Relaxed structures: MoSe2 on BiBrTe

In the stack, the two sheets are strained by up to about 3% to share a cell.

The stack (Bi4Br4Mo7Se14Te4), relaxed in r2SCAN+rVV10:
33
Lattice="8.6565 0 0 -4.3282 7.4967 0 0 0 24.5102" pbc="T T F"
Br 0.002 2.496 7.02
Br 4.33 2.498 7.019
Br -2.168 6.246 7.02
Br 2.165 6.252 7.02
Bi 4.331 0 8.826
Bi 8.655 0.001 8.827
Bi 2.164 3.748 8.824
Bi 6.491 3.748 8.827
Te 6.484 1.247 10.563
Te 2.165 1.26 10.553
Te 0.003 4.998 10.565
Te 4.333 4.989 10.557
Se 2.164 0.518 14.194
Se -0.918 1.599 14.181
Se 4.637 2.668 14.169
Se 1.55 3.738 14.173
Se -1.551 4.811 14.177
Se 4.017 5.891 14.189
Se 0.927 6.953 14.172
Mo 5.875 1.242 15.846
Mo -0.307 3.385 15.849
Mo 0.31 0.172 15.862
Mo 2.785 2.312 15.85
Mo 5.254 4.453 15.85
Mo 2.163 5.525 15.85
Mo -0.925 6.592 15.854
Se 2.168 0.528 17.527
Se 7.727 1.602 17.525
Se 4.64 2.668 17.521
Se 1.546 3.74 17.522
Se -1.547 4.808 17.524
Se 4.018 5.88 17.526
Se 0.93 6.955 17.522
